Relaxed structures from a DFT study of these cases:
- N on O's site with added F near the interface of amorphous Al2O3 on amorphous InGaZnO4
- N on O's site near the interface of amorphous Al2O3 on amorphous InGaZnO4

They can include metastable forms and reference structures, such as a clean host or a free molecule. Learned potentials proposed many of the starting structures, and made any amorphous part.

A periodic cell (Al52FGa20In20NO157Zn20, charge +1, net moment 1 μB), relaxed in r2SCAN:
271
Lattice="11 0 0 0 11 0 0 0 25.6374" pbc="T T T"
O 7.581 9.505 0.213
Ga 8.289 3.744 0.307
O 0.282 9.954 0.261
In 2.567 3.974 0.472
O 5.678 7.221 0.631
Zn 6.973 0.285 0.684
Zn 3.563 0.57 0.665
Ga 5.702 5.325 0.984
O 8.966 5.354 1.002
In 10.938 6.173 1.129
In 3.534 7.511 1.069
O 1.369 7.748 1.149
In 9.412 9.115 1.064
O 5.906 3.262 1.16
O 3.861 5.366 1.355
O 3.108 2.252 1.601
O 3.322 9.853 1.559
O 9.066 2.704 1.651
Zn 10.978 2.935 1.671
O 0.4 1.01 1.76
Zn 1.456 9.671 1.887
O 0.899 4.545 2.182
O 5.848 0.368 2.315
O 8.776 10.646 2.441
O 9.652 7.55 2.538
Ga 5.795 2.172 2.575
O 6.396 5.583 2.765
Zn 8.463 5.793 2.85
O 4.151 7.708 3.047
Ga 10.348 0.325 3.091
Ga 2.831 2.071 3.388
O 0.37 9.756 3.538
In 4.197 9.899 3.473
Zn 8.869 2.896 3.563
Zn 4.834 4.712 3.729
O 7.128 2.168 3.901
O 4.574 2.713 3.886
O 1.05 6.739 3.882
Ga 1.283 4.871 3.995
In 6.018 7.354 4.003
Ga 10.725 8.008 4.002
O 2.862 0.405 4.071
In 7.32 10.941 4.1
O 9.288 4.631 4.217
O 6.029 9.367 4.194
O 1.534 2.973 4.266
Zn 2.9 7.147 4.428
O 10.049 1.453 4.522
O 3.14 5.139 4.571
O 7.791 6.967 4.998
O 2.882 8.982 5.137
Zn 1.591 10.392 5.096
O 6.046 4.423 5.356
O 8.674 10.021 5.43
Ga 5.877 2.476 5.463
Zn 0.224 2.77 5.708
O 4.755 7.13 5.741
O 6.273 0.704 5.847
O 10.506 8.031 5.815
O 0.808 4.757 5.938
In 8.096 5.07 5.858
In 2.79 4.041 6.414
In 9.732 0.405 6.477
F 7.671 3.05 6.566
Zn 0.187 6.407 6.62
In 8.543 8.221 6.562
O 4.408 2.583 6.739
Zn 5.309 5.654 6.711
O 0.672 10.604 6.755
In 3.768 8.456 6.944
O 1.732 2.366 7.17
O 10.013 2.366 7.211
O 9.3 6.048 7.336
Zn 3.17 1.118 7.516
O 1.7 7.55 7.517
O 4.12 10.413 7.598
In 6.292 10.792 7.732
O 6.925 8.736 7.765
O 3.976 4.901 7.923
Ga 0.729 9.149 7.863
O 8.38 0.296 8.135
N 6.647 5.694 8.141
Ga 5.062 3.368 8.371
O 6.178 1.859 8.618
In 8.202 2.444 8.552
O 10.025 8.918 8.603
In 0.386 2.68 8.809
O 6.68 4.493 8.782
O 4.273 8.109 9.043
Zn 9.349 5.475 9.193
Zn 2.279 7.324 9.381
In 6.339 7.5 9.366
O 1.881 9.412 9.374
O 3.223 0.94 9.53
O 9.546 3.635 9.637
Ga 3.881 10.021 9.567
O 10.933 0.858 9.681
O 1.759 3.651 9.982
O 5.696 10.38 9.972
In 9.226 10.802 9.992
O 0.116 6.445 10.106
Ga 9.973 7.871 10.148
O 4.585 3.309 10.179
O 8.328 6.964 10.198
Zn 1.52 0.049 10.333
Zn 6.029 1.316 10.497
O 8.04 1.439 10.627
Ga 2.99 2.453 10.812
Ga 4.24 4.956 10.915
O 2.928 6.355 10.872
O 5.547 6.231 11.125
O 9.821 9.306 11.315
In 1.191 5.1 11.488
O 3.455 9.401 11.636
O 2.046 1.218 11.764
In 9.129 2.776 11.787
Ga 4.271 7.586 11.853
Zn 7.676 6.319 11.955
O 5.193 1.222 12.231
O 3.19 4.039 12.2
O 5.913 8.456 12.212
Zn 5.3 10.304 12.212
O 10.849 3.717 12.29
O 8.044 4.524 12.368
O 10.077 1.064 12.855
Ga 0.892 1.22 13.129
Ga 9.855 8.894 13.124
O 8.356 7.718 13.258
O 0.633 8.24 13.271
Ga 2.398 9.168 13.265
O 3.367 7.451 13.438
O 0.934 5.509 13.604
Ga 5.945 1.999 13.676
O 7.79 2.224 13.807
O 5.796 3.826 13.907
Zn 3.9 4.266 13.938
Ga 6.755 8.469 13.872
O 1.52 10.696 13.948
Al 7.702 4.086 14.041
Al 0.079 4.028 14.066
O 6.438 10.266 14.113
O 1.084 2.584 14.293
Al 0.767 6.968 14.506
O 9.543 9.891 14.61
In 9.267 1.007 14.821
O 9.444 3.958 14.826
O 7.418 5.592 15.016
O 3.218 9.289 15.069
O 4.117 5.736 15.34
Al 3.701 7.559 15.291
O 5.77 7.635 15.289
O 5.35 1.47 15.398
O 10.279 7.199 15.434
O 3.144 3.474 15.717
O 2.006 6.861 15.709
Al 2.015 10.429 15.684
Al 6.229 10.953 15.711
Al 5.814 5.761 15.854
Al 8.732 6.444 15.91
Al 9.915 8.912 16.045
Al 1.375 2.536 16.067
O 0.706 4.305 16.064
Al 2.416 5.136 16.108
O 7.866 0.323 16.283
O 2.263 1.041 16.286
O 10.532 1.93 16.387
Al 4.638 2.774 16.433
O 8.273 8.168 16.354
O 0.523 9.637 16.382
Al 9.794 3.608 16.655
O 5.758 4.13 16.743
O 5.588 9.756 16.817
Al 6.595 8.224 16.963
O 8.076 2.859 17.226
O 8.941 5.195 17.166
O 3.966 7.686 17.291
O 6.622 6.391 17.418
Al 7.286 4.398 17.613
O 2.759 10.19 17.658
Al 7.913 1.211 17.809
Al 4.222 9.326 17.841
O 4.283 1.989 17.94
O 2.533 5.247 17.859
O 1.548 2.625 18.028
Al 2.636 1.081 18.142
Al 1.009 9.602 18.103
Al 2.767 6.911 18.36
O 10.324 3.543 18.48
O 6.486 0.584 18.644
O 1.401 7.972 18.591
O 10.214 9.122 18.575
Al 10.906 1.835 18.68
Al 1.164 4.343 18.652
O 6.814 8.536 18.726
O 0.903 0.25 18.812
O 9.352 0.86 18.762
O 0.126 5.778 18.88
Al 9.471 5.075 19.233
Al 7.233 6.814 19.172
O 7.501 4.759 19.334
Al 10.711 7.465 19.301
O 8.966 6.856 19.37
Al 5.116 1.543 19.483
O 4.575 9.363 19.623
Al 9.489 10.334 19.659
Al 6.397 9.998 19.797
O 3.343 0.903 19.881
O 3.49 6.762 19.962
O 1.894 4.277 20.346
O 0.476 1.959 20.443
O 6 2.827 20.448
O 5.974 6.415 20.36
O 8.003 10.241 20.518
Al 0.999 0.234 20.718
Al 6.171 4.645 20.783
Al 4.869 7.787 20.759
O 2.074 9.783 20.833
O 5.571 0.376 20.878
O 9.809 4.72 20.952
O 0.125 7.5 21.024
Al 3.769 10.484 20.954
Al 2.971 5.502 21.074
O 10.464 10.412 21.078
Al 1.321 3.035 21.49
O 6.227 8.81 21.451
O 4.4 4.596 21.629
Al 6.612 1.681 21.815
Al 0.081 5.808 21.84
Al 1.677 8.209 21.784
O 3.631 8.302 22.006
Al 7.608 9.652 22.141
O 8.279 2.361 22.233
O 1.855 6.317 22.17
O 7.209 4.882 22.284
Al 8.884 4.214 22.389
O 1.019 0.516 22.521
O 2.717 2.489 22.497
O 0.474 4.015 22.652
O 3.874 10.965 22.759
Al 4.165 3.402 22.916
Al 10.625 10.284 22.871
O 6.997 0.133 23.009
O 9.079 9.111 22.982
O 5.628 2.426 23.12
O 9.797 5.968 23.099
Al 2.482 0.891 23.31
O 0.787 8.91 23.281
O 5.031 6.474 23.573
Al 4.145 7.941 23.639
Al 6.589 5.797 23.676
Al 5.357 10.863 23.743
Al 9.282 7.496 23.76
Al 8.722 1.746 23.856
O 10.018 0.564 24.182
O 9.325 3.559 24.186
O 7.579 7.204 24.178
O 5.358 9.157 24.244
Al 0.101 3.969 24.339
O 4.08 3.522 24.68
O 2.818 8.053 24.765
O 2.144 0.582 24.966
Al 5.727 2.669 25.01
O 6.692 4.631 25.049
Al 1.043 8.445 25.024
O 5.207 0.85 25.219
O 7.526 1.982 25.171
O 1.014 5.189 25.2
O 10.27 7.709 25.223
Al 6.557 8.258 25.193
O 0.577 2.621 25.371
Al 0.448 0.784 25.525

A periodic cell (Al52FGa20In20NO157Zn20, charge +2), relaxed in r2SCAN:
271
Lattice="11 0 0 0 11 0 0 0 25.6374" pbc="T T T"
O 7.585 9.5 0.219
Ga 8.307 3.754 0.26
O 0.292 9.948 0.257
In 2.594 3.981 0.457
Zn 3.561 0.568 0.643
O 5.711 7.22 0.638
Zn 6.966 0.281 0.653
Ga 5.717 5.331 0.992
O 8.99 5.353 0.986
In 9.423 9.11 1.045
O 5.902 3.273 1.148
In 10.961 6.171 1.113
In 3.571 7.524 1.061
O 1.395 7.742 1.14
O 3.874 5.386 1.338
O 3.144 2.253 1.601
O 9.087 2.694 1.59
Zn 10.995 2.936 1.619
O 3.341 9.861 1.566
O 0.438 1.017 1.745
Zn 1.474 9.656 1.864
O 0.916 4.529 2.177
O 5.877 0.357 2.336
O 8.81 10.641 2.441
Ga 5.807 2.174 2.547
O 9.663 7.555 2.541
O 6.418 5.608 2.8
Zn 8.471 5.813 2.81
O 4.234 7.742 3.05
Ga 10.389 0.324 3.067
Ga 2.856 2.066 3.379
Zn 8.883 2.891 3.481
O 0.411 9.763 3.532
In 4.233 9.918 3.464
Zn 4.915 4.755 3.789
O 7.146 2.197 3.86
O 4.607 2.742 3.885
O 1.081 6.761 3.851
Ga 1.311 4.9 3.965
Ga 10.746 8.021 3.996
O 2.918 0.422 4.115
In 6.066 7.419 4.072
In 7.376 10.963 4.085
O 9.353 4.616 4.152
O 1.637 3.009 4.325
Zn 2.938 7.158 4.39
O 6.016 9.449 4.372
O 10.082 1.471 4.484
O 3.182 5.172 4.537
O 7.841 6.981 5.035
O 2.93 8.956 5.145
Zn 1.627 10.354 5.081
Ga 5.828 2.49 5.424
O 8.727 10.013 5.406
O 6.17 4.379 5.462
Zn 0.183 2.811 5.646
In 8.271 5.088 5.816
O 4.837 7.056 5.791
O 10.573 8.07 5.818
O 6.583 0.899 5.931
O 0.803 4.785 5.903
In 2.789 3.979 6.3
In 9.759 0.415 6.45
Zn 0.256 6.446 6.629
In 8.603 8.245 6.61
O 4.34 2.445 6.684
Zn 5.461 5.638 6.846
O 0.724 10.632 6.754
In 3.829 8.41 6.947
O 1.654 2.377 7.14
O 9.89 2.426 7.113
Zn 3.01 1.028 7.438
O 9.336 6.158 7.351
F 7.604 3.97 7.46
O 1.743 7.553 7.535
O 4.119 10.415 7.53
In 6.294 10.821 7.665
O 4.008 4.776 7.824
O 6.944 8.788 7.75
Ga 0.753 9.147 7.839
O 8.409 0.265 8.129
Ga 4.876 3.211 8.372
O 6.185 1.922 8.645
In 8.252 2.357 8.583
O 10.053 8.92 8.602
N 6.232 6.053 8.678
In 0.346 2.752 8.759
O 4.238 8.163 9.085
Zn 9.366 5.489 9.169
O 6.341 5.039 9.332
Zn 2.286 7.322 9.419
O 1.866 9.442 9.372
O 3.24 0.947 9.486
Ga 3.836 10.051 9.509
O 10.928 0.905 9.594
O 9.545 3.654 9.643
In 6.377 8.131 9.684
O 5.74 10.331 9.831
O 1.746 3.643 9.963
In 9.285 10.777 9.976
O 0.175 6.455 10.095
O 4.553 3.309 10.206
O 8.335 6.997 10.194
Ga 10.001 7.855 10.155
Zn 1.485 0.077 10.302
Zn 6.074 1.244 10.51
O 8.066 1.397 10.616
Ga 2.953 2.455 10.827
O 2.999 6.311 10.872
Ga 4.303 4.891 11.118
O 9.856 9.302 11.309
In 1.203 5.084 11.486
O 2.037 1.181 11.748
O 5.513 6.109 11.67
O 3.424 9.413 11.68
In 9.154 2.745 11.793
Zn 7.583 6.231 11.905
Ga 4.242 7.544 11.897
O 5.92 8.544 11.991
O 5.179 1.224 12.2
O 3.13 3.958 12.249
O 10.883 3.677 12.281
O 8.066 4.467 12.343
Zn 5.09 10.327 12.392
O 10.077 1.037 12.837
Ga 0.889 1.207 13.127
Ga 9.825 8.866 13.116
O 8.309 7.707 13.177
O 0.601 8.219 13.27
Ga 2.341 9.154 13.285
O 3.322 7.46 13.457
O 0.919 5.497 13.591
Ga 5.933 1.996 13.661
O 7.775 2.186 13.785
Ga 6.716 8.431 13.767
O 5.786 3.813 13.882
Al 7.707 4.059 14.022
Zn 3.881 4.226 13.973
O 1.49 10.687 13.962
Al 0.085 4.005 14.063
O 6.31 10.208 14.068
O 1.092 2.562 14.291
Al 0.741 6.945 14.507
O 9.504 9.872 14.591
In 9.265 0.995 14.814
O 9.44 3.903 14.802
O 7.421 5.57 14.982
O 3.202 9.287 15.073
O 5.758 7.615 15.216
O 4.096 5.723 15.335
Al 3.676 7.549 15.3
O 5.315 1.445 15.366
O 10.245 7.182 15.413
O 3.132 3.457 15.727
O 1.98 6.847 15.711
Al 1.999 10.418 15.698
Al 6.185 10.923 15.68
Al 5.808 5.735 15.808
Al 8.701 6.434 15.914
O 0.693 4.287 16.044
Al 9.893 8.899 16.031
Al 1.368 2.518 16.067
Al 2.4 5.123 16.109
O 7.825 0.299 16.238
O 2.263 1.028 16.288
O 8.255 8.16 16.341
O 10.526 1.904 16.374
Al 4.625 2.748 16.43
O 0.498 9.624 16.376
Al 9.782 3.581 16.64
O 5.753 4.105 16.708
O 5.563 9.73 16.791
Al 6.575 8.209 16.933
O 8.925 5.165 17.143
O 8.064 2.825 17.201
O 3.956 7.668 17.275
O 6.611 6.379 17.371
Al 7.275 4.363 17.589
O 2.741 10.168 17.652
Al 7.894 1.175 17.78
Al 4.208 9.308 17.835
O 4.277 1.966 17.936
O 2.52 5.23 17.856
O 1.534 2.61 18.022
Al 2.625 1.063 18.143
Al 0.99 9.581 18.099
Al 2.757 6.894 18.353
O 10.306 3.52 18.466
O 6.471 0.555 18.626
O 1.389 7.95 18.581
O 10.204 9.101 18.572
O 9.337 0.832 18.733
Al 10.89 1.815 18.673
Al 1.154 4.324 18.652
O 6.793 8.515 18.701
O 0.891 0.234 18.804
O 0.113 5.756 18.872
Al 7.219 6.795 19.141
Al 9.456 5.053 19.219
O 7.484 4.739 19.307
O 8.951 6.834 19.343
Al 10.697 7.443 19.29
Al 5.11 1.52 19.477
O 4.567 9.346 19.613
Al 9.482 10.317 19.648
Al 6.391 9.976 19.783
O 3.335 0.883 19.878
O 3.485 6.749 19.952
O 1.894 4.261 20.337
O 5.968 6.397 20.339
O 0.467 1.945 20.433
O 5.994 2.81 20.438
O 7.996 10.219 20.503
Al 0.993 0.22 20.707
Al 4.867 7.771 20.744
Al 6.165 4.631 20.768
O 2.063 9.765 20.824
O 5.57 0.357 20.87
O 9.797 4.708 20.94
Al 3.762 10.459 20.948
O 0.113 7.483 21.014
Al 2.968 5.489 21.064
O 10.455 10.404 21.069
O 6.225 8.79 21.441
Al 1.321 3.017 21.477
O 4.399 4.588 21.623
Al 6.612 1.665 21.798
Al 0.078 5.792 21.825
Al 1.67 8.191 21.768
O 3.632 8.295 21.993
Al 7.608 9.634 22.128
O 8.277 2.349 22.221
O 1.852 6.308 22.157
O 7.204 4.87 22.273
Al 8.877 4.195 22.373
O 1.016 0.503 22.513
O 2.717 2.474 22.487
O 0.478 4.007 22.633
O 3.876 10.949 22.753
Al 4.166 3.385 22.899
Al 10.623 10.269 22.858
O 7.008 0.123 23
O 9.081 9.1 22.975
O 5.626 2.404 23.11
O 9.806 5.95 23.098
Al 2.483 0.876 23.294
O 0.787 8.896 23.271
O 5.038 6.476 23.579
Al 4.155 7.946 23.623
Al 6.595 5.795 23.663
Al 9.296 7.484 23.748
Al 5.363 10.861 23.729
Al 8.716 1.723 23.839
O 10.019 0.549 24.178
O 9.332 3.545 24.171
O 7.592 7.196 24.169
O 5.372 9.156 24.238
Al 0.11 3.965 24.317
O 4.09 3.514 24.666
O 2.837 8.068 24.762
O 2.151 0.567 24.953
Al 5.734 2.668 24.993
O 6.706 4.633 25.044
Al 1.059 8.441 25.009
O 5.215 0.842 25.22
O 7.522 1.977 25.155
O 1.027 5.177 25.193
O 10.284 7.702 25.217
Al 6.571 8.251 25.178
O 0.596 2.613 25.343
Al 0.454 0.777 25.501

A periodic cell (Al52FGa20In20NO157Zn20, charge +4), relaxed in HSE06:
271
Lattice="11 0 0 0 11 0 0 0 25.6374" pbc="T T T"
O 7.515 9.479 0.225
O 0.269 9.878 0.171
Ga 8.291 3.7 0.254
In 2.511 3.859 0.467
Zn 6.993 0.311 0.67
Zn 3.552 0.619 0.692
O 5.648 7.174 0.652
Ga 5.732 5.28 0.947
In 9.381 9.054 0.921
In 3.527 7.419 1.036
O 8.944 5.251 1.093
In 10.912 6.101 1.089
O 1.376 7.683 1.116
O 5.862 3.256 1.151
O 3.839 5.255 1.397
Zn 10.931 2.84 1.518
O 0.402 0.933 1.643
O 9.02 2.578 1.588
Zn 1.466 9.629 1.732
O 3.06 2.222 1.751
O 3.322 9.995 1.761
O 0.823 4.419 2.136
O 6.139 0.599 2.439
O 9.605 7.536 2.421
O 8.814 10.519 2.39
Ga 6 2.397 2.708
O 6.278 5.469 2.781
Zn 8.389 5.809 2.883
Ga 10.375 0.23 2.951
O 4.068 7.597 3.04
Zn 4.335 4.733 3.263
O 0.416 9.692 3.434
Ga 2.901 2.063 3.546
Zn 8.981 2.787 3.473
In 4.081 9.756 3.635
O 0.886 6.588 3.723
Ga 10.675 7.971 3.848
In 7.3 10.727 3.944
O 4.633 2.822 3.974
Ga 0.658 4.756 3.997
O 7.177 2.826 4.07
O 9.729 4.495 4.109
In 5.924 7.139 4.051
O 5.967 9.206 4.142
Zn 2.674 6.971 4.225
O 10.152 1.363 4.39
O 1.65 3.111 4.378
O 2.938 0.491 4.558
O 3.449 5.306 4.83
O 7.873 6.543 4.783
Zn 1.453 10.164 5.035
O 2.786 8.764 5.08
O 8.589 9.947 5.338
Ga 5.931 2.561 5.536
O 10.473 8.065 5.645
O 6.465 0.808 5.698
Zn 0.312 2.644 5.705
In 8.656 4.718 5.873
O 0.758 4.881 6.004
O 5.269 7.04 6.014
In 9.598 0.456 6.268
In 8.456 8.015 6.253
In 2.735 4.194 6.422
Zn 3.087 0.95 6.644
O 6.854 3.867 6.627
O 0.583 10.729 6.649
O 4.319 2.624 6.737
O 9.612 2.687 6.746
Zn 0.24 6.59 6.677
In 3.75 8.155 6.817
Zn 5.569 5.393 6.91
O 1.646 2.479 7.186
O 9.307 6.181 7.225
O 4.192 10.327 7.167
In 6.39 10.714 7.462
O 1.607 7.738 7.553
O 7.109 8.765 7.611
O 3.873 5.269 7.908
Ga 0.749 9.371 7.871
O 8.421 0.449 7.969
In 8.038 2.53 8.376
F 6.764 5.983 8.374
Ga 4.477 2.417 8.616
O 6.161 1.715 8.686
In 0.228 3.051 8.695
O 10.122 9.113 8.709
O 4.141 8.186 8.842
Zn 8.74 5.681 9.013
O 3.421 0.975 9.101
Ga 3.906 10.094 9.084
O 9.355 3.873 9.21
In 6.251 7.948 9.302
O 1.957 9.724 9.3
O 10.963 1.187 9.552
Zn 2.01 7.64 9.552
O 5.764 10.133 9.634
Ga 4.085 5.425 9.748
In 9.438 10.851 9.767
Zn 1.691 0.518 10.029
O 4.262 3.557 10.046
O 1.515 3.952 10.01
O 8.261 7.219 10.156
Ga 9.941 8.026 10.248
O 0.252 6.822 10.285
Zn 6.291 0.84 10.528
O 8.188 1.334 10.513
O 7.095 4.365 10.533
O 5.377 6.507 10.619
O 2.859 6.425 10.757
Ga 2.771 3.063 11.108
O 9.768 9.475 11.372
N 7.632 4.047 11.54
O 2.133 1.448 11.631
In 1.062 5.355 11.606
O 3.549 9.298 11.791
In 9.263 2.326 11.934
Zn 7.452 6.945 11.925
Ga 4.239 7.46 11.861
O 5.422 1.027 12.205
O 10.571 3.797 12.291
O 7.775 4.96 12.449
O 2.82 4.255 12.451
O 5.97 8.173 12.456
Zn 5.108 10.152 12.629
O 10.261 0.834 12.97
Ga 1.092 1.197 13.117
Ga 9.909 9.115 13.209
Ga 2.418 9.049 13.31
O 8.466 7.875 13.36
O 0.623 8.326 13.414
O 3.344 7.291 13.453
Ga 6.025 1.929 13.649
O 0.555 5.641 13.617
O 7.902 2.236 13.728
O 5.866 3.76 13.861
Zn 4 4.398 13.876
O 1.777 10.732 13.898
Al 10.99 4.042 14.071
Ga 6.864 8.449 14.118
Al 7.693 4.075 14.205
O 6.367 10.219 14.21
O 0.997 2.585 14.261
Al 0.656 7.022 14.641
O 9.558 9.932 14.801
O 9.389 3.928 14.886
In 9.369 0.998 14.951
O 7.422 5.619 15.073
O 3.27 9.213 15.068
Al 3.703 7.491 15.307
O 5.368 1.478 15.358
O 4.152 5.696 15.391
O 5.75 7.61 15.399
O 3.136 3.458 15.701
O 2.011 6.795 15.693
O 10.267 7.241 15.687
Al 2.113 10.42 15.671
Al 6.209 10.97 15.795
Al 5.821 5.774 15.946
Al 1.397 2.543 16.041
O 0.693 4.29 16.035
Al 8.695 6.493 16.039
Al 2.421 5.094 16.118
O 7.838 0.395 16.296
O 2.285 1.046 16.259
O 8.177 8.219 16.343
Al 9.92 8.953 16.279
O 0.621 9.635 16.335
O 10.559 1.937 16.433
Al 4.633 2.777 16.41
Al 9.817 3.617 16.706
O 5.794 4.106 16.735
O 5.583 9.761 16.885
Al 6.545 8.211 17.043
O 8.944 5.184 17.223
O 8.101 2.869 17.275
O 3.957 7.665 17.326
O 6.649 6.365 17.479
O 2.8 10.208 17.632
Al 7.289 4.386 17.665
Al 7.914 1.228 17.848
O 4.312 1.977 17.913
O 2.53 5.225 17.864
Al 4.216 9.301 17.88
O 1.566 2.61 18.02
Al 1.072 9.611 18.044
Al 2.665 1.091 18.119
Al 2.747 6.887 18.374
O 10.161 9.111 18.367
O 10.358 3.532 18.501
O 1.395 7.988 18.587
O 6.496 0.584 18.666
O 9.372 0.839 18.745
Al 10.931 1.812 18.667
Al 1.177 4.317 18.667
O 0.913 0.217 18.795
O 6.79 8.501 18.784
O 0.148 5.765 18.877
Al 9.485 5.074 19.223
Al 7.241 6.787 19.231
O 8.982 6.863 19.35
Al 10.725 7.447 19.257
O 7.496 4.765 19.378
Al 5.121 1.542 19.475
O 4.574 9.359 19.648
Al 9.495 10.296 19.596
Al 6.397 9.993 19.819
O 3.367 0.903 19.857
O 3.481 6.744 19.967
O 1.914 4.247 20.345
O 0.497 1.911 20.434
O 5.968 6.406 20.41
O 5.974 2.831 20.458
O 8.026 10.208 20.499
Al 1.009 0.189 20.695
Al 6.156 4.635 20.812
Al 4.864 7.785 20.76
O 2.113 9.771 20.834
O 5.582 0.379 20.887
O 9.801 4.71 20.932
Al 3.788 10.502 20.942
O 0.131 7.488 20.98
O 10.494 10.315 21.006
Al 2.97 5.484 21.083
Al 1.329 3.003 21.47
O 6.216 8.824 21.47
O 4.387 4.588 21.684
Al 1.691 8.172 21.744
Al 6.593 1.689 21.81
Al 0.073 5.79 21.796
O 3.622 8.237 22.013
Al 7.615 9.652 22.129
O 8.261 2.358 22.217
O 1.83 6.289 22.156
O 7.207 4.862 22.297
Al 8.887 4.199 22.369
O 1.002 0.449 22.516
O 2.696 2.445 22.508
O 0.458 3.985 22.609
Al 10.626 10.211 22.814
O 3.889 10.941 22.753
Al 4.137 3.363 22.933
O 7.024 0.133 23.023
O 9.079 9.076 22.962
O 5.596 2.382 23.139
O 9.789 5.926 23.068
O 0.787 8.843 23.243
Al 2.476 0.833 23.289
Al 4.148 7.934 23.635
Al 6.593 5.78 23.674
O 5.044 6.474 23.662
Al 9.275 7.452 23.712
Al 5.367 10.854 23.743
Al 8.684 1.688 23.812
O 9.997 0.518 24.142
O 9.331 3.522 24.186
O 7.587 7.178 24.198
O 5.343 9.149 24.25
Al 0.105 3.929 24.285
O 4.05 3.466 24.711
O 2.835 8.047 24.787
O 2.172 0.524 24.959
Al 5.708 2.622 25.014
O 6.702 4.612 25.044
Al 1.036 8.364 24.964
O 7.506 1.973 25.139
O 1.01 5.122 25.196
O 10.274 7.625 25.178
Al 6.517 8.216 25.181
O 5.211 0.809 25.26
O 0.621 2.563 25.285
Al 0.443 0.713 25.414
